Relaxed point defects in ScZrGe2 (I41md)

Each is one defect in a periodic cell, named by the atoms that it adds and removes. Nearby atoms may have rearranged, and its site needn't be the most stable one. Unless it was free, the lattice is the bulk crystal's, which may come from another functional.

One Sc vacancy (Ge36Sc17Zr18), relaxed in r2SCAN+rVV10:
71
Lattice="11.5351 0 0 -5.7676 -5.7676 10.1501 0 -23.0703 20.3001" pbc="T T T"
Ge 0 -3.844 3.45
Ge 3.845 -3.847 3.444
Ge 7.69 -3.847 3.444
Sc 0 -3.861 6.186
Sc 3.837 -3.851 6.188
Sc 7.698 -3.851 6.188
Ge 1.925 -5.768 6.665
Ge 5.768 -5.768 6.66
Ge 9.61 -5.768 6.665
Ge 0 -9.622 8.491
Ge 3.841 -9.596 8.498
Ge 7.694 -9.596 8.498
Ge -3.845 -5.768 8.533
Ge 0 -5.768 8.532
Ge 3.845 -5.768 8.533
Zr -1.918 -7.683 8.984
Zr 1.918 -7.683 8.984
Zr 5.768 -7.684 8.998
Sc 3.849 -9.61 11.246
Sc 7.686 -9.61 11.246
Sc 0 -9.604 11.253
Ge 1.922 -11.535 11.731
Ge 5.768 -11.535 11.748
Ge 9.613 -11.535 11.731
Ge -1.928 -7.687 11.752
Ge 1.928 -7.687 11.752
Ge 5.768 -7.674 11.775
Ge -1.923 -13.456 13.594
Ge 1.923 -13.456 13.594
Ge 5.768 -13.459 13.6
Zr 0 -15.378 14.057
Zr 3.843 -15.369 14.058
Zr 7.692 -15.369 14.058
Zr -3.846 -11.535 14.051
Zr 0 -11.535 14.052
Zr 3.846 -11.535 14.051
Sc 1.924 -17.303 16.347
Sc 9.611 -17.303 16.347
Sc -1.931 -13.452 16.338
Sc 1.931 -13.452 16.338
Sc 5.768 -13.442 16.336
Ge 3.897 -15.452 16.843
Ge 7.638 -15.452 16.843
Ge 0 -15.375 16.827
Ge -1.927 -19.242 18.648
Ge 1.927 -19.242 18.648
Ge 5.768 -19.216 18.641
Zr 0 -21.154 19.148
Zr 3.85 -21.155 19.134
Zr 7.685 -21.155 19.134
Zr -3.836 -17.303 19.118
Zr 0 -17.303 19.131
Zr 3.836 -17.303 19.118
Sc 1.908 -23.07 21.43
Sc 5.768 -23.07 21.426
Sc 9.627 -23.07 21.43
Sc -1.919 -19.228 21.396
Sc 1.919 -19.228 21.396
Sc 5.768 -19.234 21.403
Ge 0 -21.163 21.925
Ge 3.84 -21.151 21.902
Ge 7.696 -21.151 21.902
Ge -3.842 -23.07 23.767
Ge 3.842 -23.07 23.767
Ge 0 -23.07 23.996
Zr -1.925 -25.004 24.208
Zr 1.925 -25.004 24.208
Zr 5.768 -24.995 24.207
Ge 5.768 -24.998 26.977
Ge -1.871 -24.921 26.993
Ge 1.871 -24.921 26.993

One Zr vacancy (Ge36Sc18Zr17), relaxed in r2SCAN+rVV10:
71
Lattice="11.5351 0 0 -5.7676 -5.7676 10.1501 0 -23.0703 20.3001" pbc="T T T"
Ge 0 -3.835 3.458
Sc 0 -3.844 6.199
Sc 3.837 -3.849 6.188
Sc 7.698 -3.849 6.188
Ge 1.931 -5.768 6.662
Ge 5.768 -5.768 6.65
Ge 9.604 -5.768 6.662
Ge 0 -9.611 8.547
Ge 3.85 -9.609 8.52
Ge 7.686 -9.609 8.52
Ge -3.859 -5.768 8.524
Ge 0 -5.768 8.518
Ge 3.859 -5.768 8.524
Zr -1.927 -7.689 8.999
Zr 1.927 -7.689 8.999
Zr 5.768 -7.692 8.992
Sc 0 -9.598 11.286
Sc 3.857 -9.622 11.262
Sc 7.679 -9.622 11.262
Ge 5.768 -11.535 11.738
Ge 1.922 -11.535 11.783
Ge 9.613 -11.535 11.783
Ge -1.939 -7.696 11.778
Ge 1.939 -7.696 11.778
Ge 5.768 -7.692 11.756
Ge 5.768 -13.468 13.608
Ge -1.853 -13.393 13.567
Ge 1.853 -13.393 13.567
Ge -1.853 -9.677 13.567
Ge 1.853 -9.677 13.567
Zr 0 -15.388 14.045
Zr 3.846 -15.378 14.061
Zr 7.689 -15.378 14.061
Zr -3.885 -11.535 14.057
Zr 3.885 -11.535 14.057
Sc 1.922 -17.303 16.336
Sc 9.613 -17.303 16.336
Sc -1.93 -13.453 16.338
Sc 1.93 -13.453 16.338
Sc 5.768 -13.459 16.349
Sc 5.768 -17.303 16.352
Ge 0 -15.38 16.801
Ge 3.845 -15.381 16.832
Ge 7.691 -15.381 16.832
Ge -1.918 -19.229 18.67
Ge 1.918 -19.229 18.67
Ge 5.768 -19.227 18.698
Zr 0 -21.146 19.142
Zr 3.841 -21.149 19.149
Zr 7.694 -21.149 19.149
Zr -3.843 -17.303 19.142
Zr 0 -17.303 19.125
Zr 3.843 -17.303 19.142
Sc 1.915 -23.07 21.416
Sc 5.768 -23.07 21.413
Sc 9.62 -23.07 21.416
Sc -1.911 -19.216 21.412
Sc 1.911 -19.216 21.412
Sc 5.768 -19.24 21.436
Ge 0 -21.146 21.906
Ge 3.828 -21.142 21.928
Ge 7.707 -21.142 21.928
Ge -3.836 -23.07 23.751
Ge 0 -23.07 23.776
Ge 3.836 -23.07 23.751
Zr -1.921 -24.995 24.211
Zr 1.921 -24.995 24.211
Zr 5.768 -24.985 24.195
Ge -1.923 -24.992 26.982
Ge 1.923 -24.992 26.982
Ge 5.768 -24.993 26.951

One Ge vacancy (Ge35Sc18Zr18, net moment 0.9 μB), relaxed in r2SCAN+rVV10:
71
Lattice="11.5351 0 0 -5.7676 -5.7676 10.1501 0 -23.0703 20.3001" pbc="T T T"
Ge 0 -3.848 3.456
Ge 3.846 -3.844 3.453
Ge 7.689 -3.844 3.453
Sc 3.85 -3.886 6.188
Sc 7.686 -3.886 6.188
Sc 0 -3.848 6.197
Ge 1.932 -5.768 6.685
Ge 9.603 -5.768 6.685
Ge 0 -9.608 8.537
Ge 3.845 -9.611 8.533
Ge 7.691 -9.611 8.533
Ge 0 -5.768 8.547
Ge 3.875 -5.768 8.458
Ge 7.66 -5.768 8.458
Zr -1.921 -7.677 8.993
Zr 1.921 -7.677 8.993
Zr 5.768 -7.661 8.997
Sc 0 -9.611 11.266
Sc 3.847 -9.609 11.27
Sc 7.688 -9.609 11.27
Ge 1.925 -11.535 11.742
Ge 5.768 -11.535 11.749
Ge 9.61 -11.535 11.742
Ge -1.921 -7.689 11.756
Ge 1.921 -7.689 11.756
Ge 5.768 -7.681 11.752
Ge -1.921 -13.459 13.603
Ge 1.921 -13.459 13.603
Ge 5.768 -13.454 13.606
Zr 0 -11.535 13.999
Zr 0 -15.378 14.063
Zr 3.843 -15.377 14.067
Zr 7.692 -15.377 14.067
Zr -3.834 -11.535 14.071
Zr 3.834 -11.535 14.071
Sc 1.908 -17.303 16.35
Sc 9.627 -17.303 16.35
Sc 5.768 -13.455 16.347
Sc -1.918 -13.417 16.338
Sc 1.918 -13.417 16.338
Sc 5.768 -17.303 16.351
Ge 3.832 -15.372 16.833
Ge 7.703 -15.372 16.833
Ge 0 -15.326 16.836
Ge -1.923 -19.226 18.683
Ge 1.923 -19.226 18.683
Ge 5.768 -19.23 18.687
Zr 0 -21.177 19.147
Zr 3.846 -21.161 19.143
Zr 7.689 -21.161 19.143
Zr -3.847 -17.303 19.134
Zr 0 -17.303 19.143
Zr 3.847 -17.303 19.134
Sc 1.932 -23.07 21.399
Sc 5.768 -23.07 21.423
Sc 9.604 -23.07 21.399
Sc -1.92 -19.229 21.42
Sc 1.92 -19.229 21.42
Sc 5.768 -19.227 21.416
Ge 0 -21.156 21.902
Ge 3.847 -21.149 21.906
Ge 7.689 -21.149 21.906
Ge -3.844 -23.07 23.762
Ge 0 -23.07 23.762
Ge 3.844 -23.07 23.762
Zr -1.924 -24.996 24.217
Zr 1.924 -24.996 24.217
Zr 5.768 -24.995 24.213
Ge -1.936 -25.001 26.983
Ge 1.936 -25.001 26.983
Ge 5.768 -25.047 26.986
